Relaxed structures from a DFT study of interstitial O near the interface of SiO2 on Si(110)

They can include metastable forms and reference structures, such as a clean host or a free molecule. Learned potentials proposed many of the starting structures, and made any amorphous part.

A periodic cell (H6O74Si152, charge +1, net moment 1 μB), relaxed in r2SCAN:
232
Lattice="10.8886 0 0 0 11.5491 0 -0.1241 0.8352 31.0585" pbc="T T T"
Si 1.532 4.092 0.53
Si 1.516 0.318 0.593
Si 7.934 2.161 0.616
Si 7.967 6.077 0.624
Si 2.872 6.047 0.658
Si 1.445 7.899 0.655
Si 2.734 9.867 0.688
Si 6.649 0.205 0.834
Si 2.92 2.199 0.764
Si 6.675 4.132 0.834
Si 6.704 8.035 0.846
Si 8.09 9.924 0.793
Si 9.512 2.193 2.419
Si 0.037 4.109 2.425
Si 9.527 6.032 2.434
Si 0.021 0.291 2.472
Si 0.002 7.949 2.534
Si 9.555 9.899 2.608
Si 4.075 6.035 2.679
Si 4 9.876 2.677
Si 5.354 0.24 2.754
Si 4.06 2.197 2.784
Si 5.402 4.112 2.766
Si 5.39 7.986 2.76
Si 8.187 2.183 4.433
Si 8.191 6.029 4.44
Si 1.296 0.269 4.487
Si 1.291 4.115 4.462
Si 2.657 6.032 4.539
Si 1.302 7.95 4.513
Si 8.184 9.885 4.539
Si 6.824 0.257 4.563
Si 2.636 2.192 4.604
Si 6.84 4.109 4.578
Si 6.832 7.957 4.585
Si 2.638 9.884 4.56
Si 10.852 0.256 6.434
Si 9.498 2.178 6.404
Si 10.847 4.109 6.409
Si 4.058 6.024 6.443
Si 9.495 6.033 6.412
Si 4.055 9.88 6.449
Si 5.423 0.258 6.458
Si 4.057 2.184 6.474
Si 5.43 4.104 6.465
Si 10.854 7.95 6.451
Si 5.422 7.952 6.474
Si 9.506 9.878 6.475
Si 8.127 2.176 8.338
Si 1.332 4.1 8.336
Si 8.123 6.029 8.341
Si 1.337 0.249 8.357
Si 6.768 0.25 8.38
Si 2.694 2.177 8.383
Si 6.771 4.101 8.385
Si 2.7 6.021 8.368
Si 1.343 7.946 8.367
Si 6.762 7.95 8.406
Si 2.701 9.874 8.38
Si 8.125 9.873 8.383
Si 4.047 2.171 10.302
Si 9.492 2.168 10.265
Si 5.407 4.097 10.301
Si 10.846 4.099 10.254
Si 4.047 6.021 10.302
Si 9.492 6.028 10.26
Si -0.028 7.943 10.288
Si 5.407 7.946 10.336
Si 4.045 9.868 10.317
Si 9.498 9.86 10.294
Si -0.038 11.791 10.28
Si 5.406 11.792 10.297
Si 2.663 2.168 12.201
Si 8.126 2.159 12.196
Si 1.31 4.098 12.183
Si 6.785 4.101 12.202
Si 2.671 6.021 12.215
Si 8.139 6.027 12.193
Si 1.31 7.943 12.233
Si 8.148 9.849 12.223
Si 2.668 9.864 12.236
Si 1.31 11.787 12.216
Si 6.788 11.766 12.195
Si 6.76 7.941 12.272
Si 4.098 2.143 14.055
Si 9.492 2.151 14.117
Si -0.049 4.08 14.109
Si 5.4 4.099 14.098
Si 4.02 6.013 14.145
Si 9.492 6.034 14.12
Si 5.39 11.753 14.076
Si -0.029 7.945 14.183
Si 5.373 7.946 14.206
Si 4.003 9.857 14.179
Si 9.479 9.856 14.17
Si -0.041 11.782 14.154
Si 1.437 3.954 15.923
Si 2.842 2.101 16
Si 8.069 2.139 16.002
Si 6.755 4.098 16.009
Si 8.054 6.065 15.985
Si 6.681 11.782 16.015
Si 2.667 5.96 16.083
Si 1.309 7.927 16.14
Si 2.667 9.857 16.148
Si 8.05 9.886 16.055
Si 1.35 11.825 16.06
Si 6.645 7.973 16.203
O 0.556 3.608 17.312
Si 9.385 6.295 17.87
Si 9.418 10.059 17.939
Si 4.119 2.15 17.998
Si 5.504 4.042 17.978
Si 4.018 5.895 18.017
Si 10.758 8.136 18.023
Si 5.403 11.735 17.997
Si -0.005 11.898 17.992
Si 9.119 1.881 18.065
Si 5.219 7.898 18.19
Si 3.923 9.93 18.165
Si 10.709 4.501 18.412
O 9.317 3.501 18.831
H 3.181 2.215 19.159
O 6.637 3.928 19.224
O 8.414 5.942 19.21
O 3.019 5.744 19.312
O 6.4 11.655 19.304
O 8.566 10.12 19.354
O 0.888 11.807 19.366
O 3.004 10.233 19.516
O 6.038 7.656 19.614
Si 8.084 4.432 19.665
O 0.673 4.625 19.771
Si 7.431 10.846 20.247
Si 0.288 8.094 20.343
Si 1.721 10.804 20.343
Si 1.89 5.512 20.424
O 0.82 9.547 20.797
O 1.284 6.927 20.893
H 9.841 7.906 20.929
Si 6.103 8.184 21.138
O 6.687 9.692 21.097
O 8.457 4.158 21.174
O 8.057 11.936 21.261
O 2.483 4.709 21.664
O 2.043 11.597 21.69
O 4.624 8.231 21.805
O 6.99 7.197 22.087
O 3.099 2.225 22.397
O 4.968 4.063 22.39
Si 3.376 3.796 22.627
Si 8.811 4.634 22.687
Si 7.697 0.868 22.77
O 6.598 2.046 22.768
O 9.232 6.202 22.751
Si 2.129 1.056 22.95
O 10.032 3.754 23.226
Si 8.124 7.285 23.267
O 0.73 1.705 23.433
Si 6.116 3.459 23.378
Si 4.448 8.356 23.417
O 8.425 8.88 23.431
O 9.043 1.333 23.499
O 7.426 4.402 23.497
O 7.043 11.187 23.55
O 3.208 9.303 23.777
Si 10.232 2.313 23.958
O 4.142 6.876 24.022
O 5.835 8.95 24.023
O 2.996 4.1 24.171
Si 7.244 9.735 24.189
O 2.746 11.819 24.224
O 0.805 10.168 24.594
H 0.35 9.336 24.744
O 5.434 3.338 24.849
O 7.864 6.838 24.817
Si 2.406 10.32 24.757
Si 3.996 3.838 25.429
O 10.12 2.535 25.559
Si 3.652 6.717 25.568
O 2.043 6.93 25.659
O 7.611 9.947 25.745
O 10.318 7.157 25.906
O 9.092 4.881 26.112
Si 8.838 6.478 26.071
O 4.104 5.279 26.167
H 6.734 0.743 26.266
O 2.868 10.071 26.292
O 3.38 2.694 26.367
O 4.392 7.906 26.357
Si 9.47 3.437 26.74
Si 0.83 7.025 26.722
Si 6.795 10.922 26.775
O 5.316 10.337 26.948
Si 4.085 9.329 27.065
O 8.13 2.801 27.397
O 8.147 7.04 27.413
O 1.396 1.315 27.551
O 0.875 5.755 27.689
O 1.04 8.31 27.664
Si 2.678 2.274 27.751
O 10.489 3.569 27.992
O 7.497 10.882 28.229
O 9.884 12.032 28.331
O 2.189 3.626 28.504
O 9.706 9.43 28.478
Si 0.8 4.449 28.614
O 3.871 8.933 28.622
O 3.728 1.451 28.669
O 7.355 4.952 28.682
Si 0.563 12.127 28.726
O 5.924 2.82 28.838
Si 7.442 3.354 28.759
Si 7.413 6.551 28.764
O 5.91 7.158 28.838
Si 0.38 9.185 28.836
O 1.135 10.618 28.899
Si 8.954 10.811 28.874
Si 4.765 8.008 29.616
Si 4.816 2.039 29.707
O 8.298 2.92 30.078
O 8.294 6.972 30.072
O 0.695 1.338 30.154
O 0.552 4.846 30.161
O 0.489 8.507 30.296
O 3.761 7.005 30.405
O 8.877 10.885 30.482
O 5.546 0.874 30.552
O 5.524 8.997 30.64
H 3.553 10.698 30.607
O 4.033 3.031 30.717
H 5.595 5.032 30.759

A periodic cell (H6O74Si152, charge +2), relaxed in r2SCAN:
232
Lattice="10.8886 0 0 0 11.5491 0 -0.1241 0.8352 31.0585" pbc="T T T"
Si 1.532 4.091 0.532
Si 1.512 0.316 0.59
Si 7.928 2.159 0.615
Si 7.963 6.074 0.62
Si 2.869 6.047 0.66
Si 1.441 7.898 0.654
Si 2.729 9.865 0.685
Si 6.645 0.202 0.836
Si 2.916 2.196 0.763
Si 6.671 4.13 0.832
Si 6.703 8.033 0.845
Si 8.086 9.923 0.793
Si 9.508 2.192 2.416
Si 0.032 4.107 2.423
Si 9.522 6.03 2.432
Si 0.016 0.289 2.469
Si -0.003 7.947 2.534
Si 9.552 9.898 2.609
Si 4.071 6.035 2.683
Si 3.995 9.874 2.675
Si 5.347 0.238 2.755
Si 4.056 2.196 2.784
Si 5.396 4.112 2.765
Si 5.386 7.985 2.758
Si 8.179 2.182 4.427
Si 8.184 6.029 4.436
Si 1.291 0.268 4.483
Si 1.287 4.114 4.457
Si 2.651 6.031 4.541
Si 1.296 7.949 4.513
Si 8.178 9.884 4.538
Si 6.817 0.255 4.562
Si 2.63 2.191 4.603
Si 6.833 4.108 4.576
Si 6.826 7.956 4.584
Si 2.631 9.883 4.557
Si 10.844 0.255 6.428
Si 9.492 2.178 6.394
Si 10.838 4.109 6.399
Si 4.05 6.025 6.446
Si 9.489 6.033 6.407
Si 10.845 7.949 6.45
Si 4.046 9.879 6.447
Si 5.414 0.256 6.456
Si 4.049 2.183 6.474
Si 5.421 4.104 6.463
Si 5.414 7.951 6.472
Si 9.499 9.877 6.472
Si 8.117 2.175 8.322
Si 1.324 4.101 8.323
Si 8.116 6.031 8.336
Si 1.326 0.247 8.352
Si 6.761 0.248 8.377
Si 2.683 2.175 8.382
Si 6.765 4.103 8.381
Si 2.688 6.023 8.373
Si 1.332 7.947 8.367
Si 6.755 7.95 8.403
Si 2.69 9.872 8.377
Si 8.116 9.872 8.379
Si 9.483 2.168 10.243
Si 10.833 4.1 10.234
Si 4.042 2.17 10.298
Si 5.396 4.099 10.294
Si 4.04 6.023 10.308
Si 9.482 6.031 10.257
Si -0.036 7.946 10.293
Si 5.398 7.945 10.332
Si 4.038 9.867 10.312
Si 9.48 9.857 10.298
Si 5.396 11.789 10.293
Si 10.837 11.787 10.273
Si 1.317 4.102 12.144
Si 2.662 2.168 12.2
Si 8.097 2.158 12.155
Si 6.761 4.105 12.202
Si 2.667 6.026 12.229
Si 8.122 6.026 12.188
Si 1.313 7.952 12.237
Si 8.122 9.842 12.228
Si 2.677 9.87 12.241
Si 1.312 11.787 12.199
Si 6.765 11.765 12.199
Si 6.731 7.93 12.28
Si 9.488 2.141 14.046
Si 10.814 4.082 14.035
Si 4.068 2.152 14.082
Si 5.378 4.102 14.108
Si 9.487 6.048 14.107
Si -0.042 11.773 14.126
Si 5.398 11.78 14.109
Si 3.965 5.992 14.203
Si -0.025 7.948 14.185
Si 5.345 7.932 14.229
Si 4.012 9.866 14.193
Si 9.476 9.856 14.159
Si 8.098 2.194 15.947
Si 1.369 3.891 15.857
Si 2.808 2.071 16.042
Si 6.755 4.13 16.004
Si 8.055 6.089 15.974
Si 8.068 9.911 16.049
Si 1.341 11.77 16.042
Si 6.719 11.816 16.044
Si 2.595 5.914 16.188
Si 1.286 7.919 16.165
Si 6.659 8.005 16.199
Si 2.688 9.826 16.165
O 0.188 3.466 17.197
Si 9.757 2.274 17.588
Si 9.342 6.363 17.881
Si 4.112 2.16 18.022
Si 5.524 4.033 17.984
Si 9.387 10.075 17.963
Si 0.028 11.83 18.006
Si 5.426 11.765 18.01
Si 4.065 5.913 18.056
Si 10.744 8.174 18.052
Si 5.262 7.922 18.18
Si 3.956 9.943 18.178
Si 10.726 4.606 18.391
O 9.395 3.509 18.833
H 3.202 2.228 19.203
O 6.679 3.867 19.205
O 8.422 5.908 19.216
O 6.438 11.731 19.304
O 8.539 10.133 19.368
O 0.917 11.765 19.374
O 0.939 4.575 19.533
O 3.211 5.876 19.46
O 3.057 10.246 19.536
O 6.058 7.663 19.609
Si 8.109 4.388 19.668
Si 7.414 10.872 20.27
Si 1.983 5.513 20.418
Si 0.276 8.083 20.368
Si 1.764 10.782 20.371
O 0.899 9.498 20.815
O 1.194 6.835 20.868
H 9.827 7.957 20.962
Si 6.093 8.193 21.141
O 6.635 9.721 21.081
O 8.513 4.129 21.166
O 8.07 11.945 21.277
O 2.458 4.66 21.666
O 2.047 11.592 21.707
O 4.614 8.216 21.803
O 7.003 7.214 22.071
O 3.113 2.205 22.414
O 4.962 4.059 22.383
Si 3.377 3.777 22.643
Si 8.822 4.633 22.692
O 9.231 6.204 22.729
Si 7.701 0.873 22.79
O 6.599 2.049 22.768
Si 2.132 1.049 22.974
O 10.039 3.76 23.246
Si 8.129 7.289 23.264
O 0.731 1.707 23.434
Si 6.113 3.461 23.377
Si 4.446 8.349 23.421
O 8.427 8.885 23.428
O 9.044 1.342 23.515
O 7.42 4.412 23.467
O 7.045 11.185 23.551
O 3.21 9.304 23.775
Si 10.239 2.316 23.977
O 4.138 6.87 24.022
O 5.84 8.943 24.007
O 2.996 4.095 24.178
Si 7.244 9.732 24.195
O 2.74 11.809 24.244
O 0.801 10.153 24.586
O 5.436 3.345 24.847
O 7.873 6.831 24.807
H 0.33 9.349 24.816
Si 2.4 10.305 24.768
Si 3.998 3.836 25.44
O 10.132 2.532 25.575
Si 3.654 6.716 25.573
O 2.046 6.932 25.664
O 7.603 9.941 25.75
O 10.319 7.15 25.903
O 9.089 4.874 26.108
Si 8.839 6.471 26.071
O 4.107 5.279 26.172
H 6.733 0.74 26.264
O 2.857 10.051 26.3
O 3.385 2.689 26.372
O 4.403 7.907 26.35
Si 0.83 7.021 26.726
Si 9.469 3.435 26.751
Si 6.788 10.922 26.78
O 5.306 10.342 26.946
Si 4.084 9.323 27.07
O 8.126 2.796 27.397
O 8.143 7.034 27.408
O 1.394 1.311 27.549
O 0.876 5.748 27.688
O 1.03 8.306 27.667
Si 2.676 2.269 27.755
O 10.483 3.571 28.004
O 7.49 10.882 28.232
O 9.879 12.03 28.329
O 2.187 3.622 28.507
O 9.698 9.429 28.48
Si 0.8 4.447 28.619
O 3.869 8.922 28.623
O 3.724 1.445 28.674
O 7.354 4.948 28.681
Si 0.558 12.124 28.725
O 5.919 2.816 28.838
Si 7.437 3.349 28.76
Si 7.411 6.546 28.763
O 5.909 7.153 28.839
Si 0.371 9.182 28.839
O 1.128 10.615 28.902
Si 8.949 10.812 28.876
Si 4.764 8 29.62
Si 4.813 2.035 29.71
O 8.293 2.915 30.079
O 8.293 6.968 30.07
O 0.691 1.337 30.153
O 0.553 4.849 30.164
O 0.482 8.504 30.299
O 3.763 7 30.412
O 8.874 10.888 30.484
O 5.544 0.871 30.556
O 5.522 8.994 30.641
H 3.553 10.694 30.608
O 4.032 3.028 30.721
H 5.588 5.029 30.759

A periodic cell (H6O74Si152), relaxed in r2SCAN:
232
Lattice="10.8886 0 0 0 11.5491 0 -0.1241 0.8352 31.0585" pbc="T T T"
Si 1.532 4.092 0.527
Si 1.515 0.317 0.594
Si 7.935 2.161 0.614
Si 7.966 6.076 0.627
Si 2.873 6.047 0.657
Si 1.445 7.899 0.655
Si 2.735 9.867 0.689
Si 6.649 0.204 0.832
Si 2.921 2.199 0.762
Si 6.675 4.131 0.836
Si 6.702 8.036 0.845
Si 8.091 9.923 0.793
Si 9.513 2.193 2.417
Si 0.039 4.108 2.425
Si 9.527 6.031 2.435
Si 0.023 0.29 2.472
Si 0.003 7.948 2.534
Si 9.555 9.899 2.609
Si 4.076 6.034 2.678
Si 4.002 9.875 2.677
Si 5.357 0.24 2.754
Si 4.061 2.196 2.783
Si 5.404 4.111 2.768
Si 5.392 7.986 2.76
Si 8.191 2.182 4.433
Si 8.194 6.028 4.442
Si 1.298 0.267 4.489
Si 1.294 4.114 4.463
Si 2.66 6.031 4.54
Si 1.304 7.95 4.515
Si 8.188 9.885 4.542
Si 6.826 0.256 4.564
Si 2.64 2.191 4.605
Si 6.841 4.107 4.58
Si 6.834 7.956 4.585
Si 2.641 9.883 4.561
Si 10.856 0.255 6.437
Si 9.501 2.177 6.403
Si 10.852 4.107 6.411
Si 4.061 6.023 6.445
Si 9.499 6.031 6.415
Si 5.428 0.256 6.462
Si 4.06 2.183 6.477
Si 5.435 4.103 6.469
Si 10.858 7.949 6.454
Si 5.428 7.95 6.477
Si 4.058 9.879 6.451
Si 9.509 9.877 6.477
Si 8.134 2.174 8.337
Si 1.337 4.099 8.34
Si 8.13 6.027 8.345
Si 1.342 0.247 8.36
Si 6.773 0.249 8.385
Si 2.7 2.175 8.387
Si 6.776 4.099 8.389
Si 2.705 6.02 8.371
Si 1.348 7.945 8.369
Si 6.769 7.948 8.409
Si 2.707 9.872 8.382
Si 8.131 9.872 8.388
Si 4.052 2.169 10.308
Si 9.495 2.165 10.264
Si -0.036 4.095 10.26
Si 5.414 4.096 10.307
Si 4.055 6.02 10.305
Si 9.499 6.024 10.265
Si -0.02 7.941 10.293
Si 5.416 7.945 10.34
Si 4.053 9.867 10.319
Si 9.505 9.86 10.299
Si -0.029 11.791 10.284
Si 5.414 11.791 10.305
Si 2.673 2.166 12.21
Si 8.141 2.158 12.197
Si 1.318 4.096 12.191
Si 6.793 4.095 12.208
Si 2.683 6.016 12.219
Si 8.147 6.023 12.198
Si 1.321 7.941 12.237
Si 2.679 9.863 12.236
Si 8.155 9.853 12.229
Si 1.317 11.783 12.222
Si 6.795 11.77 12.206
Si 6.773 7.94 12.275
Si 4.111 2.142 14.063
Si 9.489 2.154 14.125
Si -0.043 4.074 14.113
Si 5.427 4.089 14.118
Si 4.041 6.005 14.145
Si 9.499 6.031 14.127
Si 5.408 11.754 14.098
Si -0.032 7.948 14.177
Si 5.38 7.945 14.204
Si 4.017 9.858 14.175
Si 9.486 9.868 14.176
Si -0.027 11.795 14.158
Si 1.448 3.955 15.928
Si 2.85 2.097 16.005
Si 6.814 4.049 16.012
Si 8.057 6.056 15.991
Si 6.717 11.807 16.031
Si 8.175 2.111 16.073
Si 2.667 5.969 16.066
Si 1.312 7.936 16.124
Si 2.659 9.867 16.121
Si 8.047 9.886 16.056
Si 1.341 11.832 16.086
Si 6.651 7.967 16.2
O 0.586 3.628 17.319
Si 9.405 6.314 17.865
Si 9.42 10.106 17.928
Si 4.146 2.158 17.998
Si 5.527 4.056 17.961
Si 4.024 5.892 17.989
Si 10.753 8.171 17.995
Si 5.409 11.728 18.003
Si -0.066 12.01 17.977
Si 3.908 9.939 18.132
Si 5.208 7.904 18.18
Si 8.908 1.779 18.289
Si 10.69 4.49 18.408
O 9.298 3.565 18.837
H 3.203 2.228 19.155
O 6.615 4.034 19.241
O 8.433 6.001 19.216
O 3.039 5.705 19.294
O 8.541 10.1 19.337
O 0.863 11.836 19.344
O 6.279 11.541 19.386
O 2.981 10.247 19.479
O 6.024 7.663 19.612
Si 8.092 4.482 19.651
O 0.664 4.636 19.77
Si 0.302 8.106 20.306
Si 1.696 10.828 20.298
Si 7.423 10.817 20.256
Si 1.893 5.514 20.396
O 1.322 6.952 20.848
O 0.81 9.565 20.777
H 9.868 7.888 20.914
Si 6.111 8.165 21.14
O 8.426 4.203 21.175
O 6.75 9.643 21.152
O 8.038 11.9 21.288
O 2.479 4.731 21.661
O 2.037 11.602 21.662
O 4.628 8.23 21.805
O 6.971 7.161 22.107
O 3.079 2.236 22.391
O 4.96 4.065 22.395
Si 3.364 3.806 22.615
Si 8.799 4.635 22.683
Si 7.677 0.855 22.777
O 6.579 2.037 22.775
O 9.232 6.2 22.786
Si 2.114 1.054 22.922
O 10.02 3.745 23.216
Si 8.108 7.274 23.277
O 0.712 1.69 23.423
Si 6.109 3.455 23.376
Si 4.445 8.351 23.41
O 8.412 8.868 23.445
O 9.018 1.329 23.517
O 7.424 4.389 23.513
O 7.023 11.189 23.587
O 3.199 9.293 23.774
Si 10.218 2.306 23.945
O 4.136 6.873 24.022
O 5.821 8.943 24.042
O 2.986 4.106 24.165
Si 7.232 9.726 24.196
O 2.735 11.818 24.203
O 0.799 10.158 24.599
H 0.368 9.303 24.651
Si 2.401 10.321 24.741
O 7.842 6.833 24.832
O 5.424 3.338 24.851
Si 3.985 3.838 25.419
O 10.122 2.537 25.553
Si 3.642 6.715 25.562
O 2.032 6.928 25.651
O 7.605 9.928 25.757
O 10.308 7.157 25.907
O 9.089 4.882 26.119
Si 8.828 6.477 26.071
O 4.09 5.277 26.167
H 6.737 0.733 26.273
O 2.87 10.082 26.28
O 3.37 2.695 26.361
O 4.375 7.902 26.361
Si 9.471 3.434 26.733
Si 0.822 7.026 26.716
Si 6.795 10.912 26.777
O 5.314 10.333 26.956
Si 4.076 9.331 27.06
O 8.131 2.8 27.395
O 8.149 7.04 27.42
O 1.393 1.315 27.551
Si 2.675 2.276 27.746
O 0.87 5.755 27.686
O 1.04 8.307 27.663
O 10.489 3.566 27.989
O 7.496 10.876 28.234
O 9.883 12.029 28.331
O 2.187 3.627 28.503
O 9.707 9.427 28.479
Si 0.797 4.449 28.61
O 3.865 8.936 28.619
O 3.727 1.453 28.664
O 7.348 4.951 28.681
Si 0.562 12.126 28.725
O 5.925 2.817 28.835
Si 7.442 3.353 28.755
Si 7.409 6.551 28.766
O 5.907 7.16 28.837
Si 0.381 9.183 28.833
O 1.135 10.617 28.896
Si 8.954 10.807 28.875
Si 4.761 8.011 29.612
Si 4.815 2.039 29.704
O 8.299 2.921 30.075
O 8.291 6.968 30.073
O 0.694 1.335 30.154
O 0.551 4.846 30.158
O 0.493 8.507 30.294
O 3.759 7.008 30.401
O 5.545 0.874 30.55
O 8.88 10.882 30.484
O 5.523 8.998 30.637
H 3.551 10.699 30.605
O 4.032 3.032 30.713
H 5.596 5.032 30.759

A periodic cell (H6O74Si152, charge +2), relaxed in HSE06:
232
Lattice="10.8886 0 0 0 11.5491 0 -0.1241 0.8352 31.0585" pbc="T T T"
Si 1.534 4.089 0.548
Si 1.517 0.313 0.624
Si 7.928 2.166 0.646
Si 7.959 6.077 0.639
Si 2.869 6.047 0.676
Si 1.443 7.898 0.679
Si 2.731 9.863 0.721
Si 2.917 2.197 0.791
Si 8.073 9.927 0.811
Si 6.639 0.211 0.861
Si 6.67 4.134 0.86
Si 6.696 8.033 0.864
Si 9.508 2.194 2.44
Si 0.029 4.11 2.436
Si 9.52 6.031 2.448
Si 0.013 0.29 2.491
Si -0.008 7.947 2.551
Si 9.548 9.899 2.62
Si 4.07 6.035 2.699
Si 3.996 9.874 2.704
Si 5.344 0.24 2.78
Si 4.06 2.199 2.807
Si 5.396 4.115 2.789
Si 5.382 7.985 2.778
Si 8.179 2.183 4.444
Si 8.183 6.029 4.449
Si 1.29 0.268 4.499
Si 1.285 4.116 4.468
Si 1.294 7.95 4.526
Si 8.177 9.884 4.548
Si 6.82 0.256 4.579
Si 2.626 2.193 4.617
Si 6.835 4.11 4.595
Si 2.647 6.032 4.553
Si 6.827 7.956 4.597
Si 2.627 9.883 4.578
Si 10.842 0.256 6.438
Si 9.493 2.178 6.404
Si 10.837 4.11 6.407
Si 9.489 6.034 6.415
Si 5.412 0.257 6.465
Si 4.049 2.184 6.482
Si 5.419 4.105 6.473
Si 4.05 6.026 6.453
Si 10.844 7.95 6.459
Si 5.413 7.952 6.481
Si 4.047 9.879 6.459
Si 9.5 9.877 6.48
Si 8.116 2.176 8.326
Si 1.326 4.101 8.326
Si 8.115 6.031 8.338
Si 1.327 0.247 8.356
Si 6.761 0.249 8.382
Si 2.682 2.175 8.386
Si 6.765 4.103 8.385
Si 2.688 6.024 8.376
Si 1.333 7.947 8.371
Si 6.756 7.95 8.407
Si 2.689 9.872 8.383
Si 8.115 9.872 8.382
Si 9.484 2.168 10.241
Si 10.832 4.101 10.231
Si 4.044 2.17 10.297
Si 5.395 4.1 10.293
Si 4.041 6.024 10.307
Si 9.484 6.032 10.254
Si -0.036 7.947 10.291
Si 5.398 7.945 10.333
Si 4.04 9.867 10.313
Si 9.48 9.857 10.296
Si 5.395 11.789 10.293
Si 10.836 11.787 10.272
Si 8.097 2.157 12.147
Si 1.319 4.102 12.137
Si 2.66 2.168 12.193
Si 6.764 4.105 12.194
Si 2.666 6.027 12.222
Si 8.123 6.027 12.179
Si 1.314 7.952 12.229
Si 8.122 9.841 12.223
Si 2.678 9.87 12.237
Si 1.313 11.785 12.192
Si 6.767 11.764 12.194
Si 6.733 7.929 12.277
Si 9.492 2.14 14.03
Si 10.812 4.084 14.022
Si 4.07 2.152 14.066
Si 5.375 4.103 14.092
Si 9.489 6.05 14.093
Si -0.041 11.772 14.114
Si 5.399 11.78 14.099
Si 3.965 5.994 14.191
Si -0.023 7.95 14.173
Si 5.346 7.932 14.221
Si 4.015 9.866 14.184
Si 9.477 9.855 14.15
Si 1.373 3.891 15.839
Si 8.101 2.196 15.922
Si 8.05 6.092 15.95
Si 2.813 2.07 16.023
Si 6.761 4.129 15.976
Si 8.066 9.909 16.035
Si 1.348 11.77 16.023
Si 6.725 11.817 16.029
Si 2.688 9.826 16.15
Si 2.596 5.918 16.172
Si 1.285 7.92 16.15
Si 6.654 8.005 16.192
O 0.192 3.466 17.179
Si 9.765 2.281 17.563
Si 9.344 6.358 17.851
Si 9.388 10.081 17.946
Si 4.123 2.159 17.995
Si 5.533 4.032 17.952
Si 4.07 5.905 18.036
Si 10.735 8.173 18.029
Si 0.034 11.832 17.98
Si 5.43 11.763 17.992
Si 5.253 7.922 18.176
Si 3.953 9.948 18.162
Si 10.728 4.603 18.372
O 9.401 3.506 18.809
H 3.218 2.233 19.177
O 6.687 3.87 19.17
O 8.432 5.9 19.186
O 6.432 11.723 19.289
O 0.914 11.775 19.35
O 3.226 5.827 19.439
O 8.551 10.163 19.353
O 0.935 4.578 19.514
O 3.057 10.271 19.515
Si 8.113 4.386 19.641
O 6.04 7.665 19.607
Si 0.286 8.079 20.338
Si 1.757 10.791 20.347
Si 7.415 10.878 20.256
Si 1.99 5.504 20.396
O 1.225 6.844 20.821
O 0.9 9.498 20.769
H 9.85 7.937 20.952
O 8.509 4.13 21.139
Si 6.097 8.195 21.137
O 6.649 9.715 21.058
O 8.052 11.952 21.271
O 2.441 4.664 21.658
O 2.012 11.588 21.695
O 4.626 8.227 21.81
O 7.005 7.22 22.067
O 3.057 2.203 22.393
O 4.932 4.026 22.369
Si 3.348 3.765 22.632
Si 8.796 4.622 22.671
O 9.214 6.188 22.72
Si 7.681 0.859 22.788
O 6.579 2.031 22.776
Si 2.092 1.042 22.963
O 9.995 3.736 23.238
Si 8.126 7.279 23.266
O 0.692 1.692 23.433
Si 6.087 3.448 23.363
O 7.385 4.41 23.426
Si 4.454 8.353 23.426
O 8.431 8.871 23.431
O 9.015 1.321 23.529
O 7.028 11.161 23.532
O 3.238 9.327 23.777
Si 10.204 2.303 23.98
O 4.113 6.883 24.023
O 5.856 8.915 24.018
O 2.98 4.082 24.169
Si 7.249 9.721 24.192
O 2.716 11.815 24.23
O 0.818 10.129 24.593
O 5.419 3.345 24.835
O 7.884 6.821 24.809
H 0.361 9.321 24.825
Si 2.412 10.311 24.769
Si 3.982 3.834 25.43
O 10.105 2.533 25.576
Si 3.636 6.719 25.572
O 2.031 6.932 25.679
O 7.617 9.953 25.739
O 10.313 7.138 25.933
O 9.074 4.87 26.122
Si 8.832 6.465 26.086
O 4.091 5.277 26.152
H 6.723 0.739 26.259
O 2.883 10.066 26.297
O 3.376 2.694 26.371
O 4.388 7.9 26.354
Si 0.825 7.025 26.75
Si 9.466 3.437 26.763
Si 6.801 10.922 26.775
O 5.33 10.321 26.949
Si 4.096 9.32 27.073
O 8.136 2.801 27.435
O 8.128 7.027 27.419
O 1.408 1.31 27.584
O 0.887 5.765 27.723
O 1.023 8.316 27.68
Si 2.686 2.277 27.764
O 10.499 3.584 27.996
O 7.514 10.892 28.217
O 9.898 12.031 28.364
O 2.195 3.631 28.506
O 9.707 9.435 28.514
Si 0.809 4.451 28.63
O 3.885 8.923 28.626
O 3.746 1.469 28.676
O 7.36 4.952 28.709
Si 7.449 3.358 28.795
Si 7.408 6.548 28.782
Si 0.575 12.121 28.757
O 5.934 2.827 28.88
O 5.905 7.147 28.859
Si 0.378 9.186 28.862
O 1.14 10.613 28.926
Si 8.955 10.818 28.893
Si 4.764 8.001 29.633
Si 4.817 2.049 29.733
O 8.301 2.931 30.116
O 8.283 6.972 30.09
O 0.709 1.326 30.185
O 0.567 4.834 30.179
O 0.496 8.51 30.32
O 3.755 7.012 30.426
O 8.842 10.892 30.496
O 5.536 0.885 30.585
H 3.557 10.695 30.647
O 4.02 3.031 30.74
O 5.521 8.987 30.658
H 5.584 5.026 30.791
